Relaxed structures from a DFT study of an adlayer of CH3 on Rh(211)

They can include metastable forms and reference structures, such as a clean host or a free molecule. Learned potentials proposed many of the starting structures, and made any amorphous part.

A slab (C9H27Rh72), relaxed in rev-vdW-DF2 with the first 36 atoms held:
108
Lattice="10.4379 0 0 -2.0876 10.227 0 0 0 25" pbc="T T F"
Rh 9.394 0.852 6
Rh 7.307 2.557 6
Rh 5.219 4.261 6
Rh 3.131 5.966 6
Rh 1.044 7.67 6
Rh -1.044 9.375 6
Rh 3.479 0 6.778
Rh 1.392 1.704 6.778
Rh -0.696 3.409 6.778
Rh 7.654 5.114 6.778
Rh 5.567 6.818 6.778
Rh 3.479 8.523 6.778
Rh 5.915 0.852 7.556
Rh 3.827 2.557 7.556
Rh 1.74 4.261 7.556
Rh -0.348 5.966 7.556
Rh 8.002 7.67 7.556
Rh 5.915 9.375 7.556
Rh 0 0 8.334
Rh 8.35 1.704 8.334
Rh 6.263 3.409 8.334
Rh 4.175 5.114 8.334
Rh 2.088 6.818 8.334
Rh 0 8.523 8.334
Rh 2.436 0.852 9.112
Rh 0.348 2.557 9.112
Rh 8.698 4.261 9.112
Rh 6.611 5.966 9.112
Rh 4.523 7.67 9.112
Rh 2.436 9.375 9.112
Rh 6.959 0 9.89
Rh 4.871 1.704 9.89
Rh 2.783 3.409 9.89
Rh 0.696 5.114 9.89
Rh -1.392 6.818 9.89
Rh 6.959 8.523 9.89
Rh 7.303 2.547 10.646
Rh 5.214 4.257 10.644
Rh 3.134 5.969 10.645
Rh 1.038 7.657 10.649
Rh -1.058 9.365 10.649
Rh 9.392 0.855 10.654
Rh 1.369 1.686 11.448
Rh 9.729 3.38 11.438
Rh 7.655 5.097 11.42
Rh 3.469 8.502 11.445
Rh 1.376 10.207 11.408
Rh 5.559 6.8 11.453
Rh 5.917 0.853 12.192
Rh 3.814 2.567 12.179
Rh 1.73 4.268 12.186
Rh -0.34 5.955 12.189
Rh 8 7.675 12.19
Rh 5.919 9.373 12.196
Rh 8.341 1.689 13.02
Rh 6.26 3.404 12.972
Rh 4.153 5.115 13.002
Rh 2.075 6.804 13.017
Rh -0.016 8.501 12.991
Rh 8.33 10.21 13.019
Rh 2.41 0.819 13.725
Rh 6.598 5.946 13.736
Rh 2.416 9.364 13.73
Rh 0.331 2.522 13.82
Rh 8.678 4.272 13.786
Rh 4.501 7.658 13.824
Rh 4.891 1.737 14.412
Rh 2.788 3.379 14.442
Rh -1.329 6.858 14.45
Rh 6.935 0.002 14.467
Rh 0.691 5.051 14.499
Rh 6.931 8.475 14.502
C 3.576 0.047 15.562
C 7.601 4.612 15.582
H 6.587 5.113 15.618
H 10.093 0.818 15.749
H 3.024 6.551 15.733
H 2.485 0.151 15.777
C 0.013 1.855 15.778
C 3.935 7.159 15.773
H 1.726 9.21 15.792
H 7.406 3.572 15.882
C 3.995 3.377 16.142
H 9.697 2.51 16.234
H 5.023 2.939 16.182
H 4.756 6.588 16.228
H 0.559 7.587 16.194
C -0.531 7.683 16.165
H -0.833 8.733 16.241
H 4.119 0.663 16.299
H 0.954 1.915 16.345
H 4.128 4.45 16.349
H 8.23 5.121 16.326
C 7.081 0.732 16.395
H 3.758 8.075 16.353
H 6.738 1.767 16.524
C 0.908 4.891 16.555
C 6.877 8.316 16.568
H 8.136 0.667 16.686
H 3.392 2.889 16.924
H 1.398 3.963 16.868
H 1.474 5.758 16.926
H 7.164 7.298 16.868
H 5.867 8.534 16.925
H 6.465 0.06 17.016
H -0.117 4.908 16.956
H -0.985 7.095 16.978
H 7.594 9.043 16.978

A slab (C9H27Rh72), relaxed in rev-vdW-DF2 with the first 36 atoms held:
108
Lattice="10.4379 0 0 -2.0876 10.227 0 0 0 25" pbc="T T F"
Rh 9.394 0.852 6
Rh 7.307 2.557 6
Rh 5.219 4.261 6
Rh 3.131 5.966 6
Rh 1.044 7.67 6
Rh -1.044 9.375 6
Rh 3.479 0 6.778
Rh 1.392 1.704 6.778
Rh -0.696 3.409 6.778
Rh 7.654 5.114 6.778
Rh 5.567 6.818 6.778
Rh 3.479 8.523 6.778
Rh 5.915 0.852 7.556
Rh 3.827 2.557 7.556
Rh 1.74 4.261 7.556
Rh -0.348 5.966 7.556
Rh 8.002 7.67 7.556
Rh 5.915 9.375 7.556
Rh 0 0 8.334
Rh 8.35 1.704 8.334
Rh 6.263 3.409 8.334
Rh 4.175 5.114 8.334
Rh 2.088 6.818 8.334
Rh 0 8.523 8.334
Rh 2.436 0.852 9.112
Rh 0.348 2.557 9.112
Rh 8.698 4.261 9.112
Rh 6.611 5.966 9.112
Rh 4.523 7.67 9.112
Rh 2.436 9.375 9.112
Rh 6.959 0 9.89
Rh 4.871 1.704 9.89
Rh 2.783 3.409 9.89
Rh 0.696 5.114 9.89
Rh -1.392 6.818 9.89
Rh 6.959 8.523 9.89
Rh 7.303 2.549 10.646
Rh 5.214 4.256 10.646
Rh 3.134 5.968 10.647
Rh -1.058 9.366 10.649
Rh 9.392 0.856 10.653
Rh 1.038 7.656 10.65
Rh 1.368 1.688 11.448
Rh 9.729 3.382 11.438
Rh 7.655 5.1 11.418
Rh 3.467 8.5 11.445
Rh 1.375 10.207 11.406
Rh 5.557 6.799 11.452
Rh 5.921 0.851 12.186
Rh 3.817 2.566 12.18
Rh 1.73 4.269 12.188
Rh -0.341 5.956 12.19
Rh 7.999 7.678 12.191
Rh 5.921 9.372 12.193
Rh 8.342 1.691 13.019
Rh 6.26 3.406 12.976
Rh 4.151 5.112 13.009
Rh 2.074 6.803 13.019
Rh -0.015 8.504 12.99
Rh 8.331 10.213 13.021
Rh 2.41 0.829 13.723
Rh 6.596 5.947 13.741
Rh 2.418 9.359 13.724
Rh 0.329 2.53 13.823
Rh 8.675 4.274 13.785
Rh 4.501 7.658 13.824
Rh 4.874 1.713 14.398
Rh 2.788 3.38 14.446
Rh 6.934 0.002 14.461
Rh 0.685 5.061 14.504
Rh -1.332 6.868 14.451
Rh 6.929 8.484 14.502
C 3.6 0.113 15.573
C 7.58 4.668 15.569
H 6.547 5.132 15.607
H 3.008 6.602 15.746
H 2.51 0.198 15.794
H 10.08 0.84 15.756
C 0.009 1.874 15.783
C 3.932 7.192 15.78
H 1.773 9.277 15.793
H 7.42 3.627 15.889
C -0.536 7.748 16.141
H 9.699 2.537 16.239
H 4.932 3.173 16.235
C 3.873 3.499 16.214
H 4.743 6.61 16.237
H 0.554 7.655 16.167
H -0.84 8.8 16.193
H 4.131 0.728 16.322
H 0.95 1.928 16.349
H 8.193 5.208 16.306
C 7.019 0.804 16.365
H 3.774 8.116 16.354
H 6.593 1.813 16.474
H 3.859 4.572 16.457
H 8.079 0.832 16.647
C 0.835 4.936 16.568
C 6.866 8.387 16.57
H 1.294 3.998 16.896
H 1.422 5.792 16.934
H 7.15 7.372 16.886
H 5.857 8.613 16.927
H 6.462 0.104 17.01
H 3.304 2.918 16.958
H -0.193 4.991 16.954
H -0.987 7.18 16.97
H 7.585 9.119 16.965

A slab (C10H30Rh72), relaxed in rev-vdW-DF2 with the first 36 atoms held:
112
Lattice="10.4379 0 0 -2.0876 10.227 0 0 0 25" pbc="T T F"
Rh 9.394 0.852 6
Rh 7.307 2.557 6
Rh 5.219 4.261 6
Rh 3.131 5.966 6
Rh 1.044 7.67 6
Rh -1.044 9.375 6
Rh 3.479 0 6.778
Rh 1.392 1.704 6.778
Rh -0.696 3.409 6.778
Rh 7.654 5.114 6.778
Rh 5.567 6.818 6.778
Rh 3.479 8.523 6.778
Rh 5.915 0.852 7.556
Rh 3.827 2.557 7.556
Rh 1.74 4.261 7.556
Rh -0.348 5.966 7.556
Rh 8.002 7.67 7.556
Rh 5.915 9.375 7.556
Rh 0 0 8.334
Rh 8.35 1.704 8.334
Rh 6.263 3.409 8.334
Rh 4.175 5.114 8.334
Rh 2.088 6.818 8.334
Rh 0 8.523 8.334
Rh 2.436 0.852 9.112
Rh 0.348 2.557 9.112
Rh 8.698 4.261 9.112
Rh 6.611 5.966 9.112
Rh 4.523 7.67 9.112
Rh 2.436 9.375 9.112
Rh 6.959 0 9.89
Rh 4.871 1.704 9.89
Rh 2.783 3.409 9.89
Rh 0.696 5.114 9.89
Rh -1.392 6.818 9.89
Rh 6.959 8.523 9.89
Rh 9.387 0.851 10.649
Rh 3.125 5.963 10.642
Rh 1.034 7.671 10.649
Rh 7.299 2.555 10.656
Rh 5.212 4.259 10.655
Rh -1.047 9.367 10.663
Rh 1.363 1.692 11.431
Rh 9.715 3.394 11.436
Rh 7.63 5.099 11.44
Rh 5.55 6.793 11.435
Rh 3.479 8.503 11.41
Rh 1.385 10.208 11.422
Rh 5.92 0.87 12.183
Rh 3.812 2.567 12.195
Rh 1.728 4.264 12.18
Rh -0.366 5.963 12.196
Rh 7.993 7.652 12.223
Rh 5.923 9.372 12.184
Rh 8.344 1.69 13.021
Rh 6.236 3.41 12.997
Rh 4.137 5.109 13.01
Rh 2.067 6.816 12.978
Rh 8.314 10.223 12.997
Rh -0.002 8.55 13.155
Rh 2.451 0.881 13.708
Rh 2.477 9.388 13.693
Rh 0.348 2.541 13.82
Rh 8.639 4.208 13.784
Rh 6.524 5.957 13.812
Rh 4.484 7.695 13.77
Rh 0.626 5.111 14.438
Rh 8.993 6.742 14.44
Rh 6.998 0.059 14.462
Rh 4.828 1.696 14.492
Rh 2.751 3.47 14.469
Rh 6.928 8.471 14.49
C -0.038 9.183 15.174
H 2.281 0.028 15.465
C 3.381 7.933 15.564
H -1.05 9.024 15.569
H 7.025 3.398 15.722
C 8.101 3.589 15.698
H 2.821 7.001 15.7
H 0.696 8.597 15.74
H 2.666 8.78 15.713
C 0.391 1.945 15.834
H 5.483 4.575 15.768
C 5.875 5.596 15.769
H 10.129 1.102 15.895
H 8.633 2.671 15.923
H 5.098 6.287 16.099
H 1.376 1.628 16.193
C -0.017 5.982 16.232
H 4.142 8.067 16.345
C 7.338 0.541 16.444
H 0.053 2.788 16.448
C 2.847 4.221 16.403
H 8.364 4.382 16.408
H 6.754 5.68 16.416
H -1.01 6.478 16.425
C 4.351 1.386 16.495
H 2.758 5.31 16.47
C 7.239 8.384 16.544
H 8.412 0.561 16.647
H 0.758 6.67 16.598
H 6.903 1.514 16.681
H 3.294 1.551 16.736
H 4.639 0.367 16.788
H 3.832 3.921 16.779
H -0.058 5.068 16.849
H 7.819 7.511 16.872
H 7.736 9.303 16.888
H 2.051 3.739 16.989
H 6.234 8.312 16.983
H 4.766 9.979 17.039
H 4.962 2.114 17.051

A slab (C10H30Rh72), relaxed in rev-vdW-DF2 with the first 36 atoms held:
112
Lattice="10.4379 0 0 -2.0876 10.227 0 0 0 25" pbc="T T F"
Rh 9.394 0.852 6
Rh 7.307 2.557 6
Rh 5.219 4.261 6
Rh 3.131 5.966 6
Rh 1.044 7.67 6
Rh -1.044 9.375 6
Rh 3.479 0 6.778
Rh 1.392 1.704 6.778
Rh -0.696 3.409 6.778
Rh 7.654 5.114 6.778
Rh 5.567 6.818 6.778
Rh 3.479 8.523 6.778
Rh 5.915 0.852 7.556
Rh 3.827 2.557 7.556
Rh 1.74 4.261 7.556
Rh -0.348 5.966 7.556
Rh 8.002 7.67 7.556
Rh 5.915 9.375 7.556
Rh 0 0 8.334
Rh 8.35 1.704 8.334
Rh 6.263 3.409 8.334
Rh 4.175 5.114 8.334
Rh 2.088 6.818 8.334
Rh 0 8.523 8.334
Rh 2.436 0.852 9.112
Rh 0.348 2.557 9.112
Rh 8.698 4.261 9.112
Rh 6.611 5.966 9.112
Rh 4.523 7.67 9.112
Rh 2.436 9.375 9.112
Rh 6.959 0 9.89
Rh 4.871 1.704 9.89
Rh 2.783 3.409 9.89
Rh 0.696 5.114 9.89
Rh -1.392 6.818 9.89
Rh 6.959 8.523 9.89
Rh 9.396 0.858 10.648
Rh 1.039 7.664 10.642
Rh -1.06 9.367 10.647
Rh 7.311 2.563 10.65
Rh 5.217 4.261 10.654
Rh 3.132 5.96 10.655
Rh 1.365 1.692 11.433
Rh 9.733 3.392 11.449
Rh 7.641 5.107 11.448
Rh 5.545 6.796 11.448
Rh 3.46 8.502 11.442
Rh 1.367 10.212 11.406
Rh 5.931 0.85 12.18
Rh 3.831 2.552 12.196
Rh 1.739 4.259 12.198
Rh -0.351 5.956 12.186
Rh 7.988 7.668 12.193
Rh 5.922 9.365 12.185
Rh 8.37 1.68 12.996
Rh 6.267 3.434 12.985
Rh 4.162 5.106 13.025
Rh 2.054 6.784 13.004
Rh -0.03 8.485 12.992
Rh 8.342 10.203 13.014
Rh 2.457 0.812 13.732
Rh 2.38 9.345 13.696
Rh 0.398 2.513 13.82
Rh 8.68 4.228 13.803
Rh 6.6 5.995 13.843
Rh 4.444 7.661 13.804
Rh 4.916 1.749 14.396
Rh 4.799 10.221 14.441
Rh 2.831 3.389 14.473
Rh 0.658 5.051 14.502
Rh 9.035 6.814 14.458
Rh 6.881 8.55 14.482
H 8.358 2.305 15.625
C 8.086 3.363 15.611
C 0.968 10.152 15.558
H 7.004 3.459 15.73
C 3.56 7.272 15.671
H 2.465 7.355 15.672
H 1.635 9.256 15.65
H 0.049 0.751 15.764
C 0.41 1.785 15.795
H -0.027 9.8 15.844
C 6.361 5.835 15.922
H 3.831 6.24 15.904
H 5.692 4.975 16.021
C 6.116 0.778 16.231
H 3.416 0.674 16.272
H 5.386 1.627 16.349
H 1.397 1.813 16.263
C -0.9 7.588 16.3
H -0.277 2.426 16.352
C 3.559 3.578 16.411
H 8.621 3.914 16.397
H 7.323 5.631 16.401
H 5.903 6.718 16.366
H 0.185 7.55 16.444
H 3.989 7.964 16.407
H -1.265 8.612 16.415
H 4.646 3.485 16.53
C 6.609 9.105 16.48
C 0.717 4.993 16.573
H 7.017 1.134 16.749
H 3.256 4.576 16.748
H 6.941 10.128 16.699
H 5.587 8.963 16.848
H 3.574 10.15 16.751
H 1.074 4.019 16.918
H -0.297 5.17 16.95
H 1.39 5.792 16.917
H 3.058 2.809 17.022
H -1.408 6.929 17.022
H 7.265 8.383 16.983

A slab (C10H30Rh72), relaxed in rev-vdW-DF2 with the first 36 atoms held:
112
Lattice="10.4379 0 0 -2.0876 10.227 0 0 0 25" pbc="T T F"
Rh 9.394 0.852 6
Rh 7.307 2.557 6
Rh 5.219 4.261 6
Rh 3.131 5.966 6
Rh 1.044 7.67 6
Rh -1.044 9.375 6
Rh 3.479 0 6.778
Rh 1.392 1.704 6.778
Rh -0.696 3.409 6.778
Rh 7.654 5.114 6.778
Rh 5.567 6.818 6.778
Rh 3.479 8.523 6.778
Rh 5.915 0.852 7.556
Rh 3.827 2.557 7.556
Rh 1.74 4.261 7.556
Rh -0.348 5.966 7.556
Rh 8.002 7.67 7.556
Rh 5.915 9.375 7.556
Rh 0 0 8.334
Rh 8.35 1.704 8.334
Rh 6.263 3.409 8.334
Rh 4.175 5.114 8.334
Rh 2.088 6.818 8.334
Rh 0 8.523 8.334
Rh 2.436 0.852 9.112
Rh 0.348 2.557 9.112
Rh 8.698 4.261 9.112
Rh 6.611 5.966 9.112
Rh 4.523 7.67 9.112
Rh 2.436 9.375 9.112
Rh 6.959 0 9.89
Rh 4.871 1.704 9.89
Rh 2.783 3.409 9.89
Rh 0.696 5.114 9.89
Rh -1.392 6.818 9.89
Rh 6.959 8.523 9.89
Rh 9.383 0.85 10.647
Rh 3.132 5.954 10.647
Rh 1.041 7.665 10.637
Rh -1.048 9.371 10.637
Rh 7.3 2.554 10.66
Rh 5.217 4.254 10.661
Rh 1.367 1.694 11.415
Rh 9.72 3.393 11.431
Rh 7.64 5.095 11.45
Rh 5.556 6.793 11.431
Rh 3.475 8.496 11.416
Rh 1.384 10.218 11.447
Rh 5.918 0.863 12.196
Rh 3.837 2.561 12.197
Rh 1.74 4.259 12.188
Rh -0.354 5.96 12.191
Rh 7.998 7.663 12.191
Rh 5.913 9.375 12.188
Rh 8.342 1.686 13.018
Rh 6.258 3.403 13.017
Rh 4.159 5.102 13.018
Rh 2.061 6.788 12.984
Rh -0.01 8.51 12.979
Rh 8.326 10.195 12.984
Rh 2.41 0.829 13.709
Rh 2.418 9.345 13.709
Rh 0.365 2.528 13.769
Rh 8.714 4.235 13.8
Rh 6.582 5.975 13.801
Rh 4.492 7.681 13.77
Rh -1.36 6.856 14.441
Rh 6.976 0.037 14.461
Rh 4.79 1.605 14.523
Rh 2.817 3.433 14.461
Rh 0.66 5.076 14.503
Rh 6.93 8.48 14.503
C 0.76 1.424 15.522
C 3.335 7.844 15.525
H 1.62 0.698 15.596
H 2.456 8.544 15.6
H -0.142 0.822 15.694
H 7.376 3.167 15.746
H 2.923 6.841 15.695
C 8.377 3.601 15.75
H 5.813 4.452 15.751
C 6.034 5.52 15.752
H 0.623 7.854 15.943
H -0.772 8.993 15.947
C -0.467 7.943 15.97
H 9.116 2.862 16.07
H 5.161 6.095 16.073
H 0.923 2.154 16.328
H 4.021 8.144 16.33
C 7.381 0.648 16.39
C 3.338 3.955 16.388
H 8.412 4.478 16.401
H 6.887 5.735 16.402
H 8.461 0.758 16.53
C 4.329 1.041 16.478
H 3.227 5.035 16.528
H 6.886 1.592 16.627
H 4.362 3.661 16.623
C 0.54 5.121 16.573
C 7.005 8.375 16.573
H 4.647 0.016 16.698
H 3.26 1.147 16.697
H 0.691 4.101 16.947
H -0.441 5.478 16.896
H -0.862 7.456 16.872
H 7.553 7.486 16.896
H 5.976 8.317 16.948
H 2.636 3.406 17.033
H 1.322 5.792 16.956
H 7.506 9.276 16.953
H 4.897 10.076 17.033
H 4.898 1.741 17.107

A slab (C10H30Rh72), relaxed in rev-vdW-DF2 with the first 36 atoms held:
112
Lattice="10.4379 0 0 -2.0876 10.227 0 0 0 25" pbc="T T F"
Rh 9.394 0.852 6
Rh 7.307 2.557 6
Rh 5.219 4.261 6
Rh 3.131 5.966 6
Rh 1.044 7.67 6
Rh -1.044 9.375 6
Rh 3.479 0 6.778
Rh 1.392 1.704 6.778
Rh -0.696 3.409 6.778
Rh 7.654 5.114 6.778
Rh 5.567 6.818 6.778
Rh 3.479 8.523 6.778
Rh 5.915 0.852 7.556
Rh 3.827 2.557 7.556
Rh 1.74 4.261 7.556
Rh -0.348 5.966 7.556
Rh 8.002 7.67 7.556
Rh 5.915 9.375 7.556
Rh 0 0 8.334
Rh 8.35 1.704 8.334
Rh 6.263 3.409 8.334
Rh 4.175 5.114 8.334
Rh 2.088 6.818 8.334
Rh 0 8.523 8.334
Rh 2.436 0.852 9.112
Rh 0.348 2.557 9.112
Rh 8.698 4.261 9.112
Rh 6.611 5.966 9.112
Rh 4.523 7.67 9.112
Rh 2.436 9.375 9.112
Rh 6.959 0 9.89
Rh 4.871 1.704 9.89
Rh 2.783 3.409 9.89
Rh 0.696 5.114 9.89
Rh -1.392 6.818 9.89
Rh 6.959 8.523 9.89
Rh 9.393 0.856 10.643
Rh 1.052 7.669 10.637
Rh -1.05 9.369 10.638
Rh 7.308 2.557 10.66
Rh 5.211 4.255 10.659
Rh 3.131 5.962 10.659
Rh 1.376 1.696 11.427
Rh 9.723 3.393 11.44
Rh 7.631 5.089 11.444
Rh 5.547 6.793 11.444
Rh 3.47 8.5 11.444
Rh 1.389 10.213 11.421
Rh 5.922 0.848 12.196
Rh 3.835 2.566 12.178
Rh 1.737 4.269 12.191
Rh -0.367 5.954 12.2
Rh 7.984 7.656 12.183
Rh 5.909 9.377 12.182
Rh 8.345 1.671 13.011
Rh 6.245 3.392 13.02
Rh 4.167 5.099 13.032
Rh 2.061 6.801 13.002
Rh -0.004 8.52 12.957
Rh 8.348 10.221 12.99
Rh 2.445 0.854 13.684
Rh 0.386 2.533 13.801
Rh 8.672 4.199 13.787
Rh 6.592 5.932 13.831
Rh 4.487 7.652 13.791
Rh 2.383 9.377 13.802
Rh -1.382 6.84 14.412
Rh 6.988 8.495 14.442
Rh 4.855 1.677 14.485
Rh 2.79 3.438 14.465
Rh 0.614 5.094 14.487
Rh 4.878 10.153 14.473
C 8.215 3.295 15.62
H 0.86 8.16 15.61
C 1.379 9.126 15.634
H 8.573 2.268 15.654
H 2.676 7.03 15.671
C 3.764 7.138 15.679
H 10.202 1.015 15.829
C 0.539 1.785 15.76
H 7.129 3.305 15.753
C 6.521 5.762 15.919
H 4.223 6.185 15.922
H 0.652 9.913 15.887
H 1.513 1.346 16.034
H 5.87 4.897 16.099
C 8.321 8.353 16.07
H -1.631 9.329 16.188
H 7.512 5.576 16.344
H -1.3 7.598 16.257
C 7.659 0.052 16.431
H 0.322 2.613 16.444
H 8.717 3.894 16.389
C 3.099 4.032 16.417
H 6.095 6.663 16.369
H 4.065 7.916 16.391
H 2.177 9.127 16.386
C 0.274 5.495 16.504
C 4.833 1.528 16.554
H 4.171 4.001 16.637
H 2.708 5.031 16.606
H 6.657 10.225 16.567
H 7.31 1.029 16.784
H -0.767 5.694 16.793
H 0.916 6.319 16.85
H 5.255 0.574 16.878
H 3.795 1.603 16.896
H 7.588 8.156 16.869
H 5.43 2.361 16.954
H 2.563 3.287 17.025
H 0.585 4.554 16.981
H 5.093 9.47 17.005

A slab (C11H33Rh72), relaxed in rev-vdW-DF2 with the first 36 atoms held:
116
Lattice="10.4379 0 0 -2.0876 10.227 0 0 0 25" pbc="T T F"
Rh 9.394 0.852 6
Rh 7.307 2.557 6
Rh 5.219 4.261 6
Rh 3.131 5.966 6
Rh 1.044 7.67 6
Rh -1.044 9.375 6
Rh 3.479 0 6.778
Rh 1.392 1.704 6.778
Rh -0.696 3.409 6.778
Rh 7.654 5.114 6.778
Rh 5.567 6.818 6.778
Rh 3.479 8.523 6.778
Rh 5.915 0.852 7.556
Rh 3.827 2.557 7.556
Rh 1.74 4.261 7.556
Rh -0.348 5.966 7.556
Rh 8.002 7.67 7.556
Rh 5.915 9.375 7.556
Rh 0 0 8.334
Rh 8.35 1.704 8.334
Rh 6.263 3.409 8.334
Rh 4.175 5.114 8.334
Rh 2.088 6.818 8.334
Rh 0 8.523 8.334
Rh 2.436 0.852 9.112
Rh 0.348 2.557 9.112
Rh 8.698 4.261 9.112
Rh 6.611 5.966 9.112
Rh 4.523 7.67 9.112
Rh 2.436 9.375 9.112
Rh 6.959 0 9.89
Rh 4.871 1.704 9.89
Rh 2.783 3.409 9.89
Rh 0.696 5.114 9.89
Rh -1.392 6.818 9.89
Rh 6.959 8.523 9.89
Rh 9.393 0.846 10.646
Rh 5.216 4.26 10.64
Rh 3.131 5.962 10.639
Rh -1.05 9.362 10.649
Rh 7.296 2.543 10.652
Rh 1.041 7.66 10.653
Rh 1.376 1.677 11.437
Rh 9.74 3.381 11.427
Rh 7.653 5.099 11.389
Rh 5.551 6.811 11.416
Rh 3.467 8.506 11.446
Rh 1.386 10.207 11.432
Rh 5.907 0.844 12.209
Rh 3.811 2.558 12.189
Rh 1.723 4.265 12.211
Rh -0.33 5.956 12.222
Rh 8.023 7.669 12.202
Rh 5.912 9.372 12.2
Rh 8.357 1.663 12.999
Rh 4.146 5.104 12.982
Rh 2.1 6.808 12.983
Rh 0.02 8.527 12.959
Rh 8.337 10.197 13.012
Rh 6.276 3.43 13.064
Rh 8.714 4.249 13.686
Rh 6.609 5.995 13.658
Rh 2.407 0.798 13.785
Rh 0.333 2.546 13.787
Rh 4.535 7.622 13.821
Rh 2.467 9.363 13.825
Rh 4.838 1.687 14.413
Rh 6.96 0.023 14.511
Rh 2.803 3.357 14.46
Rh 6.968 8.494 14.481
Rh 0.749 5.093 14.593
Rh 8.946 6.697 14.607
C 6.856 3.74 15.056
H 1.417 7.17 15.316
H -0.143 7.865 15.335
H 7.934 3.736 15.396
H 6.504 2.798 15.51
H 9.496 1.301 15.629
H 6.369 4.582 15.571
C 1.917 0.213 15.719
C -0.343 2.208 15.719
C 4.411 6.796 15.744
C 0.4 6.905 15.661
H 0.837 0.129 15.772
H 4.908 5.82 15.818
C 2.618 9.313 15.943
H 3.348 6.66 15.97
H 0.283 9.483 15.967
H 9.497 3.029 16.131
C 3.928 2.972 16.207
H 1.92 8.526 16.239
H 3.602 9.051 16.331
H 4.379 0.029 16.395
H 2.284 0.974 16.419
H 0.518 2.043 16.367
H 4.728 2.2 16.368
C 7.131 0.723 16.482
H 4.371 3.933 16.507
C 8.327 6.066 16.523
H 4.87 7.49 16.46
C 7.428 8.916 16.458
H 7.913 1.481 16.582
C 1.231 4.6 16.599
H 7.237 6.124 16.622
H 8.666 5.04 16.71
H 0.344 6.809 16.749
H 8.45 8.622 16.705
H 7.301 9.98 16.665
H 1.525 3.566 16.759
H 6.187 1.117 16.877
H 3.147 2.667 16.916
H 2.012 5.276 16.972
H 0.289 4.773 17.137
H 6.715 8.321 17.05
H 5.303 10.057 17.062
H 8.791 6.732 17.26

A slab (C11H33Rh72), relaxed in rev-vdW-DF2 with the first 36 atoms held:
116
Lattice="10.4379 0 0 -2.0876 10.227 0 0 0 25" pbc="T T F"
Rh 9.394 0.852 6
Rh 7.307 2.557 6
Rh 5.219 4.261 6
Rh 3.131 5.966 6
Rh 1.044 7.67 6
Rh -1.044 9.375 6
Rh 3.479 0 6.778
Rh 1.392 1.704 6.778
Rh -0.696 3.409 6.778
Rh 7.654 5.114 6.778
Rh 5.567 6.818 6.778
Rh 3.479 8.523 6.778
Rh 5.915 0.852 7.556
Rh 3.827 2.557 7.556
Rh 1.74 4.261 7.556
Rh -0.348 5.966 7.556
Rh 8.002 7.67 7.556
Rh 5.915 9.375 7.556
Rh 0 0 8.334
Rh 8.35 1.704 8.334
Rh 6.263 3.409 8.334
Rh 4.175 5.114 8.334
Rh 2.088 6.818 8.334
Rh 0 8.523 8.334
Rh 2.436 0.852 9.112
Rh 0.348 2.557 9.112
Rh 8.698 4.261 9.112
Rh 6.611 5.966 9.112
Rh 4.523 7.67 9.112
Rh 2.436 9.375 9.112
Rh 6.959 0 9.89
Rh 4.871 1.704 9.89
Rh 2.783 3.409 9.89
Rh 0.696 5.114 9.89
Rh -1.392 6.818 9.89
Rh 6.959 8.523 9.89
Rh 9.398 0.844 10.629
Rh 7.301 2.546 10.637
Rh 5.203 4.253 10.636
Rh -1.046 9.366 10.645
Rh 3.124 5.957 10.654
Rh 1.038 7.652 10.651
Rh 1.377 1.693 11.434
Rh -0.692 3.398 11.418
Rh 7.64 5.101 11.414
Rh 5.545 6.788 11.437
Rh 3.49 8.506 11.424
Rh 1.399 10.223 11.379
Rh 5.942 0.849 12.225
Rh 3.837 2.567 12.207
Rh 1.708 4.275 12.249
Rh -0.346 5.981 12.226
Rh 7.971 7.67 12.19
Rh 5.917 9.352 12.207
Rh 8.38 1.701 12.942
Rh 6.254 3.423 12.936
Rh 4.149 5.084 13.017
Rh 2.108 6.798 12.993
Rh 0.012 8.541 13.008
Rh 8.313 10.195 12.975
Rh 2.48 0.876 13.704
Rh 8.676 4.239 13.664
Rh 2.452 9.364 13.701
Rh 0.361 2.474 13.815
Rh 6.574 5.902 13.808
Rh 4.515 7.643 13.785
Rh 8.972 6.793 14.39
Rh 6.979 0.05 14.484
Rh 2.782 3.386 14.502
Rh 4.82 1.631 14.635
Rh 0.55 5.08 14.629
Rh 6.957 8.534 14.633
C 0.581 9.229 14.996
H 7.787 2.335 15.248
H -0.096 8.358 15.192
H 6.126 2.726 15.486
H 1.523 8.971 15.539
H 0.121 10.086 15.542
H 0.186 0.41 15.572
C 6.859 1.851 15.602
C 0.18 1.503 15.666
H 3.528 6.246 15.716
C 4.054 7.198 15.747
C 6.402 5.177 15.756
H 5.398 4.753 15.851
H 1.767 7.005 15.856
H 9.033 3.684 15.963
H 7.159 4.421 15.992
H 9.65 1.806 16.081
H 3.425 7.987 16.183
H 0.994 1.83 16.327
C -0.6 4.368 16.27
C 1.049 6.298 16.263
H 8.871 6.989 16.259
H 4.966 7.09 16.332
C 8.165 7.885 16.264
C 5.992 9.427 16.299
H 4.895 9.762 16.288
C 3.145 3.757 16.508
H 6.521 6.013 16.451
C 4.382 0.96 16.587
H -1.686 8.738 16.636
H 6.911 1.622 16.675
H 3.104 4.831 16.704
H 0.226 6.841 16.735
H 2.652 10.158 16.733
H 3.305 1.014 16.785
H 4.121 3.383 16.826
H 6.599 10.22 16.751
H 0.122 3.8 16.871
H -1.046 5.161 16.879
H 1.507 5.651 17.017
H 7.467 7.555 17.044
H 5.873 8.598 17.007
H 2.35 3.239 17.069
H 4.907 1.617 17.291
